Relaxed structures from a DFT study of the aqueous equilibrium [TiO(H2O)5]²⁺ ⇌ [Ti(OH)3(H2O)3]⁺ + H⁺

They can include metastable forms and fragments. Learned potentials proposed many of the starting structures.

A dissolved species (10 H, 6 O and 1 Ti atoms, charge +2, singlet), relaxed in B3LYP-D4 in a continuum of water:
17
pbc="F F F"
Ti 0.09 0.586 0.267
O 1.272 -0.349 1.664
O -0.022 -1.57 -0.591
O -1.339 0.978 -1.15
O 0.268 2.095 0.818
O -1.533 -0.09 1.444
O 1.628 0.687 -1.102
H 1.879 0.114 2.264
H 1.552 -1.278 1.594
H -0.848 -2.066 -0.472
H 0.29 -1.787 -1.484
H -1.645 1.865 -1.402
H -1.661 0.336 -1.805
H -1.354 -0.724 2.16
H -2.342 -0.392 0.997
H 1.757 0.055 -1.829
H 2.006 1.54 -1.374

A dissolved species (12 H, 7 O and 1 Ti atoms, charge +2, singlet), relaxed in B3LYP-D4 in a continuum of water:
20
pbc="F F F"
Ti 0.491 0.279 0.211
O 1.822 0.973 0.823
O -0.779 2.02 0.542
O 1.43 -0.865 -1.382
O -0.571 -0.008 2.089
O 0.504 1.463 -1.616
O -1.387 -0.639 -0.676
O 1.033 -1.669 1.036
H -1.614 2.049 0.045
H -1.005 2.234 1.463
H 1.411 -0.449 -2.26
H 1.197 -1.8 -1.505
H -0.305 -0.82 2.553
H -1.543 -0.013 2.062
H 0.639 2.415 -1.471
H -0.3 1.389 -2.16
H -2.16 -0.825 -0.119
H -1.327 -1.373 -1.308
H 1.963 -1.928 0.918
H 0.501 -2.433 0.754

A dissolved species (8 H, 5 O and 1 Ti atoms, charge +2, singlet), relaxed in B3LYP-D4 in a continuum of water:
14
pbc="F F F"
Ti 0.134 0.383 -0.115
O 0.639 1.839 -0.548
O -1.692 0.75 0.754
O -0.896 -0.247 -1.779
O 0.88 0.189 1.79
O 1.655 -0.859 -0.718
H -1.802 1.478 1.392
H -2.27 0.02 1.042
H -1.258 -1.151 -1.835
H -1.527 0.346 -2.225
H 0.655 -0.581 2.343
H 1.803 0.43 1.986
H 1.657 -1.801 -0.469
H 2.023 -0.795 -1.618

A dissolved species (10 H, 6 O and 1 Ti atoms, charge +2, singlet), relaxed in B3LYP-D4 in a continuum of water:
17
pbc="F F F"
Ti 0.443 -0.413 0.185
O -0.52 1.443 0.707
O 0.994 -1.898 -0.61
O 1.746 0.868 -0.792
O 1.397 -0.405 1.681
O -1.203 -1.233 1.138
O -0.843 -0.141 -1.483
H -0.38 2.224 0.145
H 2.184 1.578 -0.291
H -1.546 0.526 -1.543
H -1.378 -1.004 2.068
H -1.037 -0.842 -2.127
H 0.773 -2.326 -1.456
H 1.495 1.235 -1.658
H -1.466 1.43 0.931
H -2.061 -1.261 0.678
H 1.4 0.219 2.428

A dissolved species (10 H, 6 O and 1 Ti atoms, charge +2, singlet), relaxed in B3LYP-D4 in a continuum of water:
17
pbc="F F F"
Ti 0.12 0.561 0.213
O 1.403 -0.422 1.512
O 0.029 -1.536 -0.75
O -1.213 1.047 -1.305
O 0.222 2.027 0.883
O -1.497 -0.133 1.319
O 1.679 0.753 -1.134
H 1.571 -0.081 2.407
H 1.45 -1.393 1.554
H -0.414 -2.264 -0.284
H -0.213 -1.634 -1.685
H -1.779 1.834 -1.217
H -1.741 0.357 -1.742
H -1.676 0.212 2.21
H -1.755 -1.071 1.309
H 1.822 0.12 -1.859
H 1.993 1.623 -1.431

A dissolved species (10 H, 6 O and 1 Ti atoms, charge +2, singlet), relaxed in B3LYP-D4 in a continuum of water:
17
pbc="F F F"
Ti 0.085 0.586 0.276
O 1.246 -0.358 1.685
O -0.031 -1.579 -0.577
O -1.329 0.981 -1.164
O 0.266 2.093 0.83
O -1.563 -0.072 1.428
O 1.629 0.677 -1.084
H 1.856 0.104 2.284
H 1.526 -1.287 1.611
H -0.847 -2.082 -0.426
H 0.238 -1.779 -1.488
H -1.541 1.878 -1.471
H -1.562 0.351 -1.868
H -1.395 -0.679 2.169
H -2.35 -0.405 0.964
H 1.76 0.044 -1.812
H 2.013 1.528 -1.355

A dissolved species with 12 outer waters (34 H, 18 O and 1 Ti atoms, charge +2, singlet), relaxed in B3LYP-D4 in a continuum of water:
53
pbc="F F F"
Ti -0.409 1.018 0.948
O 0.993 0.279 2.29
O -0.236 -1.246 -0.117
O -1.707 1.266 -0.604
O -0.521 2.525 1.546
O -1.86 0.094 2.031
O 1.197 1.412 -0.314
H 1.782 0.871 2.36
H 1.335 -0.663 2.302
H -0.265 -2.061 0.435
H -0.986 -1.319 -0.758
H -1.68 2.119 -1.137
H -2.011 0.495 -1.16
H -2.331 0.562 2.736
H -2.194 -0.881 1.992
H 1.578 0.692 -0.883
H 1.218 2.292 -0.793
O 3.785 -2.009 0.365
H 3.236 -1.633 -0.365
H 4.104 -2.861 0.032
O -0.216 -3.46 1.532
H 0.629 -3.135 1.932
H -0.012 -4.312 1.116
O -2.688 -2.308 1.966
H -3.238 -2.419 1.157
H -1.873 -2.84 1.822
O 2.004 -2.166 2.37
H 2.458 -2.349 3.207
H 2.709 -2.173 1.663
O 2.943 2.13 1.814
H 3.891 1.937 1.874
H 2.674 1.867 0.911
O 1.194 3.867 -1.264
H 1.806 4.101 -1.979
H 1.549 4.299 -0.441
O 2.123 4.751 1.12
H 2.498 3.914 1.474
H 2.867 5.372 1.094
O -2.36 -1.562 -4.445
H -2.209 -0.772 -4.99
H -1.651 -2.173 -4.703
O -1.494 3.58 -1.81
H -0.538 3.781 -1.673
H -1.623 3.582 -2.771
O -2.366 -1.012 -1.762
H -3.12 -1.498 -1.355
H -2.365 -1.214 -2.728
O 2.054 -0.846 -1.425
H 2.039 -1.046 -2.374
H 1.192 -1.173 -1.052
O -4.275 -2.409 -0.331
H -4.497 -3.294 -0.665
H -5.132 -1.974 -0.19

A dissolved species with 12 outer waters (34 H, 18 O and 1 Ti atoms, charge +2, singlet), relaxed in B3LYP-D4 in a continuum of water:
53
pbc="F F F"
Ti 0.539 -0.157 0.592
O 1.812 -1.521 1.472
O 0.138 -2.166 -0.835
O -0.958 0.56 -0.562
O 0.765 1.174 1.536
O -0.999 -1.099 1.689
O 1.957 0.236 -0.765
H 2.678 -1.183 1.868
H 1.42 -2.196 2.077
H -0.785 -2.078 -1.165
H 0.697 -2.051 -1.633
H -1.501 1.342 -0.224
H -1.572 -0.099 -1.014
H -1.461 -0.43 2.254
H -0.728 -1.859 2.262
H 1.965 -0.242 -1.649
H 2.311 1.182 -0.848
O -0.122 0.159 -4.42
H -0.278 1.018 -3.998
H -1.002 -0.284 -4.427
O 0.231 -3.137 2.979
H 0.057 -4.048 2.694
H 0.303 -3.173 3.946
O -1.846 1.191 2.871
H -0.911 1.467 2.863
H -2.155 1.333 3.78
O -2.364 -1.346 -1.646
H -3.208 -1.573 -1.186
H -2.548 -1.303 -2.612
O 1.685 -1.176 -2.944
H 1.044 -0.706 -3.545
H 2.426 -1.47 -3.495
O 3.379 2.053 1.938
H 2.419 1.843 1.956
H 3.518 2.715 2.632
O 4.079 -0.564 2.353
H 4.255 -0.736 3.291
H 3.943 0.414 2.286
O -2.587 -1.152 -4.389
H -3.332 -0.654 -4.761
H -2.585 -1.998 -4.866
O -2.247 2.608 0.432
H -2.299 2.267 1.35
H -1.464 3.202 0.436
O 2.825 2.696 -0.744
H 3.23 2.623 0.149
H 2 3.195 -0.57
O 0.353 3.689 0.397
H 0.566 4.422 0.995
H 0.531 2.873 0.916
O -4.671 -1.949 -0.297
H -4.558 -2.698 0.309
H -4.946 -1.215 0.275

A dissolved species with 12 outer waters (34 H, 18 O and 1 Ti atoms, charge +2, singlet), relaxed in B3LYP-D4 in a continuum of water:
53
pbc="F F F"
Ti 0.349 1.39 0.171
O 1.201 0.122 1.513
O -0.083 -0.812 -1.02
O -0.57 2.174 -1.505
O 0.545 2.758 1.034
O -1.546 0.976 0.875
O 2.058 1.35 -0.943
H 1.062 0.307 2.497
H 1.24 -0.858 1.359
H -1.019 -1.08 -0.91
H 0.139 -0.875 -1.979
H -1.529 2.428 -1.435
H -0.337 1.96 -2.451
H -1.717 1.12 1.855
H -1.992 0.12 0.611
H 2.456 0.523 -1.341
H 2.214 2.082 -1.616
O 3.229 -0.706 -2.166
H 4.051 -0.414 -2.588
H 3.467 -1.495 -1.605
O -3.091 2.734 -0.853
H -3.799 2.303 -1.358
H -2.926 2.143 -0.093
O 2.305 3.146 -2.846
H 3.149 3.111 -3.322
H 1.649 2.71 -3.438
O 1.283 -2.407 0.642
H 0.733 -1.998 -0.078
H 0.759 -3.136 1.005
O -1.93 1.233 3.47
H -2.381 2.031 3.787
H -2.495 0.458 3.746
O 0.929 -0.896 -3.563
H 0.848 -1.65 -4.166
H 1.846 -0.924 -3.19
O -3.337 -0.982 4.029
H -3.28 -1.271 4.952
H -2.841 -1.661 3.514
O -2.54 -1.349 0.096
H -2.391 -1.939 0.875
H -3.476 -1.429 -0.141
O 0.711 0.746 3.992
H 0.79 0.025 4.636
H -0.257 0.942 3.93
O 3.673 -2.848 -0.607
H 2.843 -2.776 -0.074
H 4.395 -2.727 0.029
O -1.893 -2.692 2.386
H -0.94 -2.56 2.518
H -2.029 -3.65 2.464
O 0.27 1.68 -3.972
H -0.287 1.85 -4.747
H 0.492 0.713 -3.982

A dissolved species with 12 outer waters (34 H, 18 O and 1 Ti atoms, charge +2, singlet), relaxed in B3LYP-D4 in a continuum of water:
53
pbc="F F F"
Ti 0.832 -0.487 0.752
O 2.144 -1.62 1.805
O 0.554 -2.634 -0.519
O -0.538 0.131 -0.656
O 0.975 0.88 1.643
O -0.739 -1.325 1.799
O 2.247 -0.119 -0.684
H 2.326 -1.304 2.734
H 2.162 -2.62 1.732
H -0.401 -2.859 -0.52
H 0.82 -2.439 -1.446
H -0.721 1.117 -0.72
H -1.425 -0.296 -0.783
H -1.304 -0.631 2.232
H -1.334 -1.958 1.307
H 2.124 -0.63 -1.536
H 2.388 0.845 -0.926
O 2.049 -4.165 1.177
H 1.489 -4.733 1.728
H 1.46 -3.839 0.455
O -1.235 2.675 -0.78
H -2.076 2.532 -0.291
H -0.611 3.123 -0.166
O 2.443 -0.302 4.075
H 1.909 0.417 3.694
H 1.925 -0.622 4.831
O 0.945 3.441 0.724
H 0.981 2.599 1.235
H 1.147 4.153 1.349
O 2.449 2.437 -1.325
H 2.028 2.941 -0.585
H 3.328 2.824 -1.456
O 0.308 2.496 -3.153
H -0.382 2.61 -2.468
H 1.14 2.493 -2.63
O -1.924 0.876 2.753
H -2.243 0.965 3.666
H -1.089 1.377 2.719
O -3.437 1.655 0.577
H -3.003 1.423 1.431
H -4.276 2.082 0.808
O -3.118 -0.611 -0.924
H -3.404 0.186 -0.411
H -3.486 -0.51 -1.814
O 1.62 -1.581 -2.803
H 2.274 -1.992 -3.388
H 1.027 -1.023 -3.381
O -2.129 -2.881 0.165
H -2.721 -3.608 0.411
H -2.684 -2.184 -0.259
O 0.013 0.012 -4.232
H 0.091 0.92 -3.835
H -0.915 -0.24 -4.11

A dissolved species with 12 outer waters (34 H, 18 O and 1 Ti atoms, charge +2, singlet), relaxed in B3LYP-D4 in a continuum of water:
53
pbc="F F F"
Ti 1.31 -0.811 0.042
O 0.103 0.725 1.014
O 2.033 -1.948 -1.145
O 2.478 0.784 -0.572
O 2.255 -1.029 1.513
O -0.174 -2.103 0.623
O -0.05 -0.204 -1.528
H -0.765 0.904 0.587
H 2.538 1.52 0.09
H -0.973 0.019 -1.289
H -0.402 -2.195 1.591
H -0.043 -0.799 -2.32
H 1.656 -2.093 -2.049
H 2.248 1.19 -1.461
H -0.093 0.571 1.979
H -1.037 -2.14 0.126
H 2.37 -0.456 2.34
O -0.309 0.248 3.623
H -0.619 -0.691 3.607
H -0.939 0.741 4.169
O -3.509 0.417 2.128
H -3.595 -0.562 2.217
H -2.82 0.662 2.765
O -3.533 -2.342 2.106
H -3.344 -2.431 1.142
H -4.289 -2.918 2.296
O 0.676 -1.851 -3.503
H 0.236 -2.549 -4.009
H 1.193 -1.299 -4.147
O 2.433 0.605 3.552
H 2.496 1.413 3
H 1.476 0.542 3.772
O -1.03 -2.315 3.138
H -0.768 -3.082 3.67
H -1.985 -2.439 2.909
O -2.613 -2.099 -0.474
H -2.736 -1.143 -0.652
H -2.834 -2.563 -1.297
O 2.199 -0.125 -4.915
H 2.062 0.62 -4.281
H 1.86 0.197 -5.764
O -2.374 0.705 -0.285
H -2.779 1.455 -0.747
H -2.847 0.635 0.594
O 2.229 2.531 1.469
H 2.287 3.498 1.413
H 1.28 2.309 1.39
O 1.675 1.702 -2.916
H 0.751 1.47 -2.719
H 1.698 2.681 -3.066
O 1.872 4.38 -3.354
H 1.124 4.764 -3.839
H 1.921 4.897 -2.534

A dissolved species with 12 outer waters (34 H, 18 O and 1 Ti atoms, charge +2, singlet), relaxed in B3LYP-D4 in a continuum of water:
53
pbc="F F F"
Ti 0.884 -1.632 0.143
O -0.358 -0.353 1.352
O 1.737 -2.484 -1.192
O 2.115 -0.011 0.191
O 1.649 -2.358 1.594
O -0.723 -2.908 0.314
O -0.184 -0.641 -1.373
H -0.332 0.621 1.144
H 2.435 0.303 1.09
H -1.095 -0.246 -1.402
H -0.997 -3.055 1.267
H 0.089 -0.863 -2.298
H 1.661 -2.252 -2.144
H 1.907 0.797 -0.37
H -1.323 -0.585 1.458
H -1.566 -2.693 -0.177
H 1.494 -2.051 2.517
O 2.941 0.702 2.596
H 2.286 0.25 3.176
H 2.839 1.648 2.78
O -1.537 -3.055 2.851
H -2.117 -2.272 2.785
H -0.792 -2.757 3.398
O -3.089 -2.245 -0.723
H -3.074 -1.404 -1.239
H -3.706 -2.845 -1.168
O 1.072 -1.313 -3.638
H 1.354 -0.399 -3.883
H 0.655 -1.694 -4.425
O -2.982 -0.824 1.693
H -3.218 0.094 1.435
H -3.214 -1.373 0.914
O -3.094 1.752 0.605
H -3.674 2.524 0.677
H -2.169 2.088 0.674
O 0.957 -0.821 3.757
H 0.53 -0.854 4.626
H 0.271 -0.549 3.11
O -2.683 0.276 -1.625
H -2.946 0.89 -0.893
H -2.88 0.731 -2.457
O 1.665 1.356 -3.927
H 2.543 1.589 -4.27
H 1.041 1.813 -4.514
O -0.392 2.253 0.713
H -0.024 2.853 1.379
H 0.22 2.302 -0.062
O 1.526 2.122 -1.236
H 1.51 1.89 -2.192
H 2.206 2.833 -1.136
O 3.429 4.068 -0.949
H 3.073 4.93 -0.68
H 4.083 3.852 -0.265

A dissolved species with 12 outer waters (34 H, 18 O and 1 Ti atoms, charge +2, singlet), relaxed in B3LYP-D4 in a continuum of water:
53
pbc="F F F"
Ti 1.442 -0.63 0.093
O -0.11 0.841 0.021
O 2.437 -2.079 -0.29
O 2.531 0.79 -0.909
O 2.125 -0.109 1.635
O -0.071 -1.698 0.997
O 0.497 -1.012 -1.85
H 0.038 1.811 -0.129
H 2.673 1.669 -0.454
H -0.486 -0.923 -1.92
H -0.643 -1.147 1.588
H 0.748 -1.893 -2.231
H 2.263 -2.688 -1.049
H 2.3 0.972 -1.865
H -0.773 0.756 0.749
H -0.694 -2.269 0.442
H 2.154 0.734 2.176
O 1.498 -3.422 -2.467
H 1.945 -3.661 -3.293
H 0.827 -4.133 -2.278
O -1.752 -3.107 -0.422
H -2.519 -3.391 0.135
H -2.085 -2.406 -1.026
O 0.119 3.516 -0.26
H -0.452 3.919 0.441
H -0.175 3.895 -1.102
O -3.772 -3.97 1.198
H -4.04 -3.303 1.85
H -4.594 -4.204 0.738
O -0.438 -5.125 -1.712
H -0.995 -4.437 -1.267
H -0.991 -5.479 -2.426
O -1.525 0.226 2.236
H -2.489 0.235 2.322
H -1.179 0.985 2.787
O 2.703 3.14 0.341
H 1.804 3.465 0.08
H 3.34 3.811 0.052
O -1.394 4.45 1.822
H -1.184 5.347 2.129
H -2.352 4.458 1.665
O -0.5 2.358 3.499
H -0.839 3.112 2.971
H 0.466 2.344 3.315
O 1.723 0.947 -3.431
H 1.161 1.71 -3.639
H 1.104 0.242 -3.144
O -2.216 -0.898 -2.023
H -2.619 -0.931 -2.905
H -2.623 -0.135 -1.581
O 2.211 2.229 2.852
H 2.908 2.376 3.509
H 2.49 2.711 2.034

A dissolved species with 12 outer waters (34 H, 18 O and 1 Ti atoms, charge +2, singlet), relaxed in B3LYP-D4 in a continuum of water:
53
pbc="F F F"
Ti 0.586 -1.12 0.958
O 0.004 0.948 0.747
O 0.946 -2.895 0.737
O 2.279 -0.445 0.075
O 1.216 -0.811 2.601
O -1.296 -1.359 1.705
O -0.272 -1.177 -0.967
H 0.422 1.447 -0.015
H 2.732 0.349 0.515
H -0.642 -0.378 -1.422
H -1.549 -0.698 2.418
H -0.859 -1.942 -1.21
H 1.219 -3.292 -0.106
H 2.313 -0.303 -0.914
H -0.975 1.117 0.685
H -2.076 -1.392 1.082
H 1.248 0.08 3.031
O 0.416 -0.474 -4.243
H 0.157 -1.408 -4.219
H -0.273 -0.006 -3.722
O -3.392 -1.276 0.039
H -3.095 -1.941 -0.626
H -4.218 -1.62 0.413
O -2.039 -3.139 -1.413
H -2.157 -3.631 -2.239
H -1.838 -3.804 -0.702
O -2.662 1.331 0.702
H -3.044 0.508 0.324
H -3.052 2.068 0.208
O 2.962 3.933 -0.223
H 3.656 4.268 -0.814
H 2.706 4.695 0.323
O 3.383 1.593 1.285
H 2.765 1.758 2.029
H 3.316 2.405 0.736
O -2.08 0.571 3.335
H -2.389 1.074 2.551
H -1.301 1.057 3.651
O -1.143 0.938 -2.413
H -2.061 1.243 -2.35
H -0.582 1.673 -2.09
O 1.031 2.277 -1.325
H 1.643 2.968 -0.986
H 1.606 1.63 -1.794
O 1.232 1.841 3.085
H 0.601 1.843 2.335
H 0.892 2.462 3.747
O 2.391 0.167 -2.501
H 3.255 0.211 -2.937
H 1.74 -0.151 -3.182
O -1.29 -4.638 0.72
H -0.53 -4.049 0.914
H -1.903 -4.507 1.46

A dissolved species with 12 outer waters (36 H, 19 O and 1 Ti atoms, charge +2, singlet), relaxed in B3LYP-D4 in a continuum of water:
56
pbc="F F F"
Ti 0.866 1.124 1.044
O 1.74 -0.678 1.763
O -0.497 -0.287 -0.232
O 0.656 2.217 -0.826
O 1.8 2.082 1.979
O -0.452 0.257 2.558
O 2.555 0.64 -0.278
H 2.73 -0.663 1.864
H 1.511 -1.521 1.314
H -0.527 -1.229 -0.012
H -0.292 -0.219 -1.203
H -0.182 2.718 -0.968
H 0.7 1.612 -1.606
H -1.347 0.626 2.601
H -0.573 -0.735 2.525
H 2.735 -0.288 -0.59
H 2.776 1.236 -1.009
O -0.752 2.509 1.284
H -0.889 2.855 2.206
H -1.621 2.18 0.938
O -1.64 1.711 -4.109
H -2.497 1.288 -4.272
H -1.785 2.288 -3.321
O -1.009 3.469 3.776
H -0.856 2.766 4.427
H -1.892 3.811 3.989
O -5.146 0.46 1.099
H -5.658 -0.112 0.506
H -5.04 -0.064 1.909
O -1.789 3.137 -1.744
H -2.162 4.028 -1.673
H -2.331 2.566 -1.15
O 0.25 0.31 -2.721
H 0.686 -0.471 -3.131
H -0.431 0.663 -3.341
O -0.321 -3.428 -1.673
H 0.235 -2.968 -2.346
H -1.147 -2.921 -1.637
O 4.389 -0.613 2.127
H 4.766 -1.494 2.281
H 4.84 -0.288 1.332
O 1.134 -3.121 0.559
H 0.567 -3.3 -0.243
H 1.457 -3.981 0.869
O 3.031 -1.874 -1.085
H 2.496 -2.417 -0.462
H 3.949 -2.169 -0.981
O 1.46 -2.072 -3.307
H 2.183 -2.047 -2.635
H 1.847 -2.434 -4.118
O -0.916 -2.376 2.384
H -0.218 -2.751 1.803
H -0.831 -2.852 3.224
O -2.778 1.307 0.009
H -3.617 0.962 0.399
H -2.163 0.55 -0.097

A dissolved species with 12 outer waters (36 H, 19 O and 1 Ti atoms, charge +2, singlet), relaxed in B3LYP-D4 in a continuum of water:
56
pbc="F F F"
Ti 0.31 -0.188 0.319
O 1.856 -1.525 1.084
O -0.627 -1.898 -0.848
O -0.32 0.966 -1.373
O 0.991 1.087 1.132
O -0.444 -1.458 1.894
O 1.796 -0.408 -1.213
H 2.777 -1.275 0.836
H 1.703 -2.447 0.768
H -0.152 -2.729 -0.62
H -0.582 -1.803 -1.841
H -0.331 1.917 -1.103
H -1.214 0.763 -1.765
H -1.382 -1.35 2.113
H 0.053 -1.422 2.767
H 2.745 -0.35 -0.957
H 1.676 -0.001 -2.104
O -1.672 0.535 0.766
H -1.853 0.795 1.714
H -2.398 -0.067 0.471
O 4.13 -0.381 0.133
H 5.05 -0.647 -0.015
H 4.141 0.501 0.586
O 0.06 3.418 -0.237
H 0.437 2.859 0.472
H -0.73 3.819 0.158
O -2.073 1.243 3.308
H -1.156 1.44 3.611
H -2.558 2.077 3.392
O -3.27 -1.332 -0.378
H -2.43 -1.827 -0.512
H -3.9 -1.945 0.028
O 0.76 -1.22 4.239
H 0.83 -0.236 4.24
H 1.675 -1.541 4.232
O -0.693 -1.467 -3.503
H 0.069 -0.881 -3.698
H -1.446 -0.848 -3.377
O -2.626 0.279 -2.555
H -3.132 -0.224 -1.885
H -3.233 0.96 -2.934
O 0.618 1.481 3.815
H 1.092 2.231 4.205
H 0.857 1.462 2.858
O 3.602 2 1.304
H 2.648 1.756 1.302
H 3.838 2.086 2.24
O 1.033 -3.923 0.038
H 0.719 -4.616 0.64
H 1.586 -4.382 -0.615
O -4.204 2.223 -3.685
H -5.006 1.886 -4.115
H -4.53 2.873 -3.043
O 1.484 0.342 -3.821
H 1.201 1.243 -4.046
H 2.223 0.15 -4.421

A dissolved species with 12 outer waters (36 H, 19 O and 1 Ti atoms, charge +2, singlet), relaxed in B3LYP-D4 in a continuum of water:
56
pbc="F F F"
Ti 0.106 1.088 1.058
O 1.937 0.351 1.911
O -0.001 -0.867 -0.156
O -0.831 1.97 -0.747
O 0.144 2.525 1.829
O -0.344 -0.148 2.81
O 1.701 1.535 -0.363
H 2.764 0.849 1.705
H 2.14 -0.624 1.807
H -0.145 -1.646 0.427
H 0.813 -1.029 -0.696
H -1.665 2.472 -0.543
H -1.079 1.305 -1.41
H -0.551 -1.089 2.557
H 0.442 -0.194 3.377
H 2.005 0.732 -0.869
H 1.526 2.249 -1.026
O -2.046 0.782 1.188
H -2.456 0.384 2
H -2.388 0.231 0.434
O -3.036 3.203 0.161
H -3.052 2.425 0.755
H -3.866 3.16 -0.338
O 2.44 -0.948 -4.285
H 2.463 -0.083 -4.723
H 1.679 -1.401 -4.683
O -3.485 -2.451 1.162
H -3.373 -1.941 0.325
H -4.089 -3.182 0.962
O 2.301 -0.778 -1.551
H 3.073 -1.275 -1.199
H 2.343 -0.837 -2.536
O 1.086 3.59 -2.043
H 0.17 3.303 -1.868
H 1.221 3.44 -2.992
O -2.694 -0.821 -0.893
H -2.963 -0.2 -1.613
H -1.723 -0.937 -0.965
O 4.354 -2.209 -0.361
H 5.176 -1.736 -0.154
H 4.636 -3.041 -0.773
O -0.843 -2.586 1.803
H -1.809 -2.706 1.624
H -0.527 -3.406 2.21
O 4.013 1.967 1.15
H 4.801 1.538 0.782
H 3.394 2.051 0.396
O -3.479 -0.487 3.107
H -3.645 -1.244 2.499
H -4.341 -0.06 3.221
O -3.467 1.066 -2.715
H -3.239 1.919 -2.309
H -3.008 1.073 -3.57
O 2.514 -2.238 1.719
H 1.733 -2.727 1.415
H 3.171 -2.32 0.99

A dissolved species with 12 outer waters (36 H, 19 O and 1 Ti atoms, charge +2, singlet), relaxed in B3LYP-D4 in a continuum of water:
56
pbc="F F F"
Ti 0.119 0.064 0.16
O 1.58 -1.217 1.158
O -0.988 -1.889 -0.307
O -0.598 0.686 -1.773
O 0.94 1.455 0.522
O -0.548 -0.404 2.194
O 1.466 -0.66 -1.344
H 2.516 -1.009 0.912
H 1.446 -2.173 0.919
H -1.683 -2.055 0.373
H -0.362 -2.651 -0.229
H -0.758 1.655 -1.769
H -1.416 0.225 -2.082
H -1.418 -0.875 2.21
H 0.099 -0.993 2.613
H 2.401 -0.742 -1.049
H 1.51 -0.16 -2.207
O -1.762 1.004 0.476
H -1.902 1.474 1.345
H -2.614 0.56 0.238
O -0.144 3.359 -1.315
H -0.678 4.123 -1.049
H 0.238 2.995 -0.492
O 1.938 0.583 -3.664
H 1.268 0.408 -4.342
H 1.912 1.564 -3.525
O -2.045 2.375 2.75
H -2.554 3.187 2.606
H -1.107 2.67 2.865
O -4.082 -0.264 -0.167
H -4.891 0.256 -0.281
H -3.806 -0.565 -1.064
O 3.877 -0.516 -0.042
H 4.767 -0.896 -0.061
H 3.971 0.469 0.013
O -2.838 -1.805 1.714
H -3.303 -2.509 2.19
H -3.51 -1.321 1.183
O -2.619 -1.039 -2.33
H -2.053 -1.632 -1.786
H -2.76 -1.485 -3.179
O 1.922 3.263 -3.141
H 1.168 3.409 -2.522
H 1.728 3.817 -3.912
O 0.938 -3.693 0.314
H 0.691 -4.377 0.989
H 1.518 -4.134 -0.325
O 0.638 2.904 2.863
H 0.829 2.431 2.021
H 0.901 3.823 2.701
O 0.246 -5.534 2.186
H -0.701 -5.745 2.174
H 0.415 -5.225 3.091
O 3.568 2.169 0.066
H 2.614 2.02 0.259
H 3.916 2.623 0.848
